Relaxed surfaces of MgNbF6 (R-3)

Miller indices refer to the conventional cell with roughly a = 5.5 Å, c = 13.5 Å. A slab's termination, or an adsorbate's site, needn't be the most stable one. Unless it was free, the lattice is the bulk crystal's, which may come from another functional.

A (01-12) slab (18 F, 3 Mg and 3 Nb atoms, net moment 3 μB), relaxed in r2SCAN:
24
Lattice="5.5637 0 0 0 5.4462 0 0 0 26.4544" pbc="T T F"
F 5.282 5.205 7.39
F 1.662 4.036 9.017
F 1.284 1.351 9.053
Nb 0.028 5.22 9.213
Mg 2.782 2.508 9.432
F 4.357 3.624 9.425
F 3.974 0.977 9.482
F 0.275 5.222 11.194
F 2.402 2.603 11.309
F 4.369 1.326 13.02
F 4.024 4.024 12.976
Nb 2.782 2.486 13.227
Mg 0 5.209 13.227
F 1.194 3.645 13.434
F 1.54 0.947 13.478
F 3.161 2.368 15.145
F 5.288 5.196 15.261
F 1.207 1.347 17.029
Mg 2.781 2.463 17.022
F 1.59 3.994 16.973
Nb 5.536 5.198 17.241
F 3.902 0.935 17.438
F 4.28 3.621 17.402
F 0.282 5.212 19.065

A (01-12) slab (18 F, 3 Mg and 3 Nb atoms, net moment 3 μB), relaxed in r2SCAN with the first 8 atoms held:
24
Lattice="5.5637 0 0 0 5.4462 0 0 0 24.7898" pbc="T T F"
F 2.427 2.592 11.281
F 0.355 5.221 11.282
F 4.02 4.006 12.946
F 4.375 1.327 13.013
Nb 2.782 2.486 13.227
Mg 0 5.209 13.227
F 1.189 3.644 13.441
F 1.544 0.965 13.509
F 5.031 5.145 7.584
F 3.481 2.222 7.72
F 1.052 1.301 9.237
F 1.413 4.068 9.174
Mg 2.732 2.494 9.308
Nb 5.437 5.233 9.34
F 4.353 3.725 9.81
F 3.974 0.858 9.939
F 3.165 2.399 15.185
F 5.226 5.186 15.196
F 1.707 0.575 16.902
Mg 3.075 1.923 17.016
Nb 0.247 4.614 17.068
F 4.36 0.548 17.453
F 4.448 3.189 17.532
F 1.665 3.252 17.503
